Relaxed surfaces of S3Se4Ta21 (Cm)

Miller indices refer to the conventional cell with roughly a = 23.8 Å, b = 3.3 Å, c = 13.0 Å, beta = 100.1°. A slab's termination, or an adsorbate's site, needn't be the most stable one. Unless it was free, the lattice is the bulk crystal's, which may come from another functional.

A (001) slab (3 S, 4 Se and 21 Ta atoms), relaxed in r2SCAN with the first 10 atoms held:
28
Lattice="3.3381 0 0 -1.669 11.8951 0 0 0 26.2789" pbc="T T F"
Ta 0 11.509 11.259
Ta 1.669 2.953 11.65
Ta 1.669 6.286 12.06
Ta 1.669 9.595 12.581
Ta 0 1.012 13.054
Ta 0 4.387 13.481
Ta 0 7.701 13.958
Ta 0 11.007 14.489
Ta 1.669 2.45 14.772
Ta 1.669 5.8 15.281
Se 0.001 5.16 7.433
Se 0 8.607 7.88
S 1.67 0.028 8.609
Ta 1.67 3.436 8.609
Ta 1.67 6.764 8.855
Ta 1.67 10.104 9.365
Ta 0.001 1.492 9.824
Ta 0 4.826 10.271
Ta 0.001 8.185 10.723
Ta 1.669 9.126 15.803
Ta 0 0.602 16.356
Ta 0 3.924 16.646
Ta 0 7.18 17.145
S 1.669 2.216 17.379
Ta 0 10.433 17.731
Se 1.669 5.35 18.14
Se 1.669 8.587 18.645
S 1.668 11.847 18.797

A (71-1) slab (15 S, 20 Se and 105 Ta atoms), relaxed in r2SCAN with the first 51 atoms held:
140
Lattice="13.8365 0 0 4.5925 16.0281 0 0 0 26.6612" pbc="T T F"
Ta 6.245 3.678 11.194
Ta 7.044 8.35 11.283
Ta 7.897 13.04 11.336
Ta 4.192 1.65 11.425
Ta 5.038 6.27 11.545
Ta 5.86 10.962 11.608
S 3.637 4.101 11.686
Ta 6.878 15.592 11.66
Se 4.278 8.823 11.781
Se 5.147 13.559 11.787
S 13.857 2.464 12.084
Se 14.962 6.993 12.201
Se 15.762 11.605 12.345
Ta 13.42 4.852 12.364
Ta 14.147 9.491 12.507
S 11.73 0.179 12.579
Ta 14.964 14.112 12.637
Ta 11.401 2.687 12.71
Ta 12.162 7.401 12.772
Ta 9.19 0.729 12.929
Ta 12.967 12.073 12.859
Ta 10.222 5.344 12.992
Ta 11.012 10.005 13.094
Ta 8.16 3.308 13.233
Ta 11.854 14.656 13.186
Ta 9.006 7.957 13.327
Ta 9.805 12.618 13.426
Ta 6.122 1.235 13.5
Ta 7.051 5.881 13.57
Ta 7.849 10.552 13.658
Ta 8.702 15.242 13.711
Ta 4.997 3.853 13.801
Ta 5.844 8.473 13.921
Ta 3.091 1.766 14.036
Ta 6.665 13.164 13.983
S 4.442 6.304 14.061
Se 5.084 11.026 14.157
Se 5.953 15.761 14.162
S 14.662 4.667 14.46
Se 15.768 9.196 14.577
Ta 14.225 7.054 14.74
Se 16.567 13.807 14.721
Ta 14.952 11.693 14.883
Ta 11.177 0.286 15.012
S 12.535 2.381 14.955
Ta 12.206 4.89 15.086
Ta 12.967 9.604 15.148
Ta 13.772 14.275 15.235
Ta 9.996 2.932 15.305
Ta 11.028 7.547 15.367
Ta 11.817 12.207 15.469
Se 12.685 2.835 6.819
Se 13.631 7.375 7.155
S 14.318 11.978 7.489
Ta 11.407 0.684 7.663
Ta 12.368 5.179 7.868
Ta 13.193 9.789 8.006
Ta 10.423 3.083 8.134
Ta 11.222 7.711 8.197
Ta 14.125 14.394 8.164
Ta 11.997 12.355 8.303
Ta 8.604 0.949 8.375
Ta 9.439 5.631 8.499
Ta 10.261 10.244 8.591
Ta 7.422 3.57 8.729
Ta 11.167 14.929 8.651
Ta 8.199 8.206 8.824
Ta 9.044 12.881 8.838
Ta 5.611 1.478 8.877
S 3.18 1.964 8.866
Se 3.804 6.563 8.912
Se 4.628 11.22 8.939
Ta 6.398 6.119 8.967
Ta 7.225 10.796 9.052
Ta 8.058 15.533 9.213
Ta 4.426 4.061 9.295
Ta 5.253 8.713 9.34
S 13.028 0.346 9.403
Ta 6.21 13.38 9.367
Se 14.181 4.827 9.729
Ta 12.624 2.696 9.893
Se 14.983 9.432 9.894
Ta 13.37 7.316 10.053
S 15.566 14.026 10.144
Ta 14.182 11.942 10.2
Ta 10.616 0.539 10.341
Ta 11.384 5.213 10.419
Ta 12.176 9.883 10.514
Ta 13.013 14.545 10.625
Ta 9.409 3.149 10.715
Ta 10.204 7.801 10.783
Ta 7.385 1.096 10.932
Ta 11.012 12.469 10.869
Ta 8.255 5.739 11.02
Ta 9.041 10.403 11.12
Ta 9.915 15.085 11.157
Ta 8.001 0.867 15.515
Ta 8.917 5.53 15.552
Ta 9.803 10.169 15.62
Ta 10.629 14.836 15.731
Ta 6.909 3.46 15.818
Ta 7.798 8.121 15.893
Ta 4.889 1.456 16.049
Ta 8.623 12.773 15.978
Ta 5.807 6.065 16.07
Ta 6.581 10.692 16.344
S 5.124 8.475 16.445
Ta 7.448 15.402 16.423
Ta 3.79 4.042 16.475
Se 2.104 1.956 16.553
Se 5.833 13.283 16.55
Ta 14.905 9.289 17.045
S 15.56 6.898 17.082
Ta 15.504 13.93 17.176
Ta 11.772 2.536 17.284
Ta 12.96 7.096 17.349
Se 16.263 11.438 17.456
Se 12.381 0.022 17.641
Ta 9.787 0.516 17.586
Ta 10.689 5.207 17.603
Ta 11.687 9.774 17.647
Ta 13.596 11.813 17.552
S 13.062 4.608 17.695
Ta 12.574 14.427 17.706
Ta 8.83 3.105 17.793
Ta 9.652 7.731 17.838
Ta 10.524 12.4 17.927
Ta 6.74 1.09 18.015
Ta 7.678 5.699 18.108
Ta 4.183 6.27 18.094
Ta 8.759 10.281 18.181
Ta 5.729 3.731 18.32
Ta 9.566 14.989 18.265
Ta 6.625 8.291 18.352
Ta 3.802 1.579 18.537
Ta 7.588 12.906 18.464
S 13.544 9.046 19.029
S 6.438 10.731 18.997
Se 3.296 4.1 19.242
Se 7.151 15.403 19.251

A (510) slab (12 S, 16 Se and 84 Ta atoms), relaxed in r2SCAN with the first 41 atoms held:
112
Lattice="13.4279 0 0 1.8279 14.415 0 0 0 25.4512" pbc="T T F"
Ta 6.785 9.336 10.988
Ta 10.042 9.324 10.996
Se 12.923 9.33 10.992
Ta 3.548 9.354 10.975
Ta 5.233 11.713 11.347
Se 2.4 11.773 11.304
Ta 11.685 11.633 11.404
Ta 8.481 11.654 11.389
Ta 3.768 14.026 11.752
Ta 6.892 14.005 11.767
Ta 10.053 14.019 11.757
S 12.67 13.884 11.853
S 12.619 2.076 12.049
Ta 6.749 1.944 12.142
Ta 3.49 1.955 12.135
Ta 10.088 1.862 12.2
Ta 5.191 4.262 12.544
Ta 8.459 4.261 12.544
Ta 11.753 4.315 12.506
S 2.503 4.242 12.558
Ta 3.532 6.583 12.942
Ta 6.79 6.604 12.927
Ta 10.043 6.579 12.945
Se 12.928 6.652 12.894
Se 2.334 8.945 13.312
Ta 5.184 8.938 13.317
Ta 8.443 8.924 13.327
Ta 11.673 8.942 13.315
Ta 3.548 11.286 13.697
Ta 6.785 11.269 13.71
Ta 10.042 11.257 13.718
Se 12.923 11.262 13.714
Se 2.4 13.706 14.026
Ta 5.233 13.646 14.069
Ta 8.481 13.587 14.111
Ta 11.685 13.566 14.126
Ta 1.94 1.543 14.474
Ta 5.064 1.522 14.489
Ta 8.225 1.537 14.479
S 10.842 1.401 14.575
S 12.619 4.009 14.77
Se 10.073 4.521 5.939
Se 2.732 5.067 7.504
Ta 9.903 2.596 7.654
Ta 6.864 2.634 7.791
Ta 3.986 2.704 7.78
Se 12.511 7.504 7.816
S 11.517 0.792 7.965
Ta 5.36 4.989 7.979
Ta 8.379 5.039 7.978
Ta 11.428 5.125 8.016
Se 2.724 9.752 8.215
Ta 9.889 7.392 8.341
Ta 3.711 7.336 8.393
Ta 6.729 7.368 8.418
Ta 5.319 9.703 8.718
Ta 8.487 9.68 8.764
Ta 11.521 9.688 8.795
S 12.382 11.992 8.841
Ta 3.919 12.042 9.112
Ta 6.838 12.009 9.071
Ta 9.899 12.05 9.066
Ta 5.446 14.409 9.448
Ta 8.512 14.413 9.434
Ta 11.708 14.304 9.557
Ta 11.612 2.506 9.745
S 2.533 2.237 9.806
Ta 8.425 2.31 9.934
Ta 5.236 2.338 9.96
Se 12.994 4.707 10.058
Ta 3.459 4.616 10.176
Ta 6.83 4.671 10.297
Ta 10.032 4.672 10.251
Ta 11.726 7.011 10.536
Se 2.296 7.009 10.573
Ta 5.162 6.975 10.643
Ta 8.421 6.996 10.658
Ta 3.52 3.894 14.749
Ta 6.698 3.866 14.789
Ta 10.097 3.77 14.935
S 2.365 6.069 15.247
Ta 8.385 6.139 15.208
Ta 5.099 6.212 15.22
Ta 11.743 6.234 15.262
Ta 6.816 8.524 15.516
Ta 9.955 8.489 15.558
Ta 3.475 8.576 15.741
Se 12.803 8.625 15.726
Ta 11.453 10.884 15.996
Ta 5.3 10.832 16.072
Ta 8.426 10.876 16.055
Se 2.607 11.026 16.227
Ta 3.74 13.388 16.288
Ta 1.511 3.682 16.387
Ta 9.88 13.205 16.433
Ta 6.733 13.3 16.355
Ta 6.663 1.146 16.715
Ta 9.691 1.075 16.715
Ta 3.408 1.322 16.708
Se 12.5 13.096 16.905
Se 0.792 1.272 17.111
Ta 5.101 3.494 17.081
Ta 8.054 3.484 17.134
Ta 3.467 5.676 17.402
Ta 9.937 5.729 17.396
Ta 6.616 5.846 17.431
S 10.453 3.234 17.579
Ta 8.362 8.139 17.696
Ta 5.259 8.206 17.659
S 12.386 6.014 17.76
Ta 11.178 8.166 17.766
S 2.874 7.933 18.139

A (51-1) slab (12 S, 16 Se and 84 Ta atoms), relaxed in r2SCAN with the first 48 atoms held:
112
Lattice="13.8365 0 0 3.7872 14.0282 0 0 0 27.4735" pbc="T T F"
Ta 8.2 5.457 11.437
Ta 10.207 7.515 11.554
Ta 12.161 9.592 11.673
Ta 14.159 11.64 11.799
S 3.637 3.703 11.881
S 13.857 2.022 11.997
Ta 5.038 5.865 12.11
S 15.517 13.714 12.097
Ta 7.044 7.959 12.203
Ta 9 10.034 12.323
Ta 11.049 12.084 12.432
Ta 9.19 0.17 12.535
Ta 11.401 2.136 12.651
Ta 13.42 4.328 12.677
Se 4.278 8.341 12.774
Se 14.962 6.466 12.878
Ta 5.86 10.478 12.966
Ta 7.897 12.572 13.05
Ta 6.122 0.571 13.184
Ta 8.16 2.66 13.271
Ta 10.222 4.707 13.378
Ta 12.162 6.772 13.51
Ta 14.147 8.876 13.603
Se 5.147 13.007 13.582
Ta 3.091 1.004 13.801
Se 15.762 10.987 13.801
Ta 4.997 3.1 13.923
Ta 7.051 5.138 14.039
Ta 9.006 7.226 14.151
Ta 11.012 9.283 14.268
Ta 12.967 11.361 14.387
Ta 14.964 13.408 14.513
S 4.442 5.472 14.595
S 14.662 3.791 14.711
S 12.535 1.454 14.811
Ta 5.844 7.633 14.824
Ta 7.849 9.727 14.917
Ta 9.805 11.802 15.038
Ta 11.854 13.852 15.147
Ta 9.996 1.938 15.25
Ta 12.206 3.904 15.365
Ta 14.225 6.096 15.391
Se 5.084 10.109 15.489
Se 15.768 8.235 15.593
Ta 6.665 12.246 15.68
Ta 4.915 0.312 15.764
Ta 6.928 2.34 15.898
Ta 8.966 4.428 15.985
Se 10.528 5.089 6.564
Se 13.678 7.634 8.011
S 11.8 1.121 8.189
Ta 10.42 3.13 8.242
Ta 12.318 5.413 8.357
Ta 9.341 5.731 8.901
Ta 7.485 3.569 8.999
Ta 11.215 7.849 9.023
Ta 13.207 9.878 9.22
S 14.358 12.049 9.151
Ta 6.388 6.097 9.508
Ta 4.67 4.036 9.598
Se 3.775 6.57 9.636
Ta 8.165 8.247 9.722
Ta 10.26 10.271 9.806
Ta 12.008 12.415 9.874
Ta 12.475 2.703 9.96
Se 14.186 4.69 10.036
Ta 10.402 0.354 10.056
Ta 5.226 8.637 10.343
Ta 7.184 10.747 10.393
Se 4.58 11.17 10.423
Ta 9.046 12.796 10.51
Ta 7.294 0.893 10.578
Ta 9.391 2.922 10.766
Ta 11.345 5.03 10.808
Ta 13.382 7.113 10.819
Se 14.98 9.23 11.046
Ta 4.318 1.329 11.23
Ta 6.223 13.24 11.154
Ta 6.302 3.373 11.437
Ta 11.027 6.427 16.095
Ta 12.927 8.531 16.125
Se 2.151 0.757 16.293
Ta 14.788 10.652 16.302
Ta 5.812 4.868 16.555
Ta 3.867 2.777 16.658
Ta 7.816 6.927 16.722
Ta 9.858 8.968 16.731
Ta 11.843 11.036 16.985
Ta 11.814 1.188 17.131
Se 16.238 12.683 17.077
Ta 13.633 13.168 17.113
S 5.182 7.176 17.303
Ta 6.669 9.425 17.62
Ta 8.794 11.412 17.627
Ta 8.895 1.659 17.746
Ta 10.573 13.657 17.672
S 13.127 3.144 17.87
Ta 10.759 3.792 17.922
Ta 13.137 5.717 17.911
Ta 14.667 7.907 17.985
Ta 3.889 0.089 18.229
Se 6.233 11.938 18.329
Ta 5.796 2.186 18.416
Ta 7.804 4.122 18.483
Ta 11.834 8.153 18.508
S 1.868 5.788 18.612
Ta 9.678 6.275 18.589
Ta 4.198 4.743 18.664
Ta 8.767 8.782 19.142
Ta 6.636 6.484 19.178
Se 3.362 2.402 19.424
S 6.508 8.754 20.079
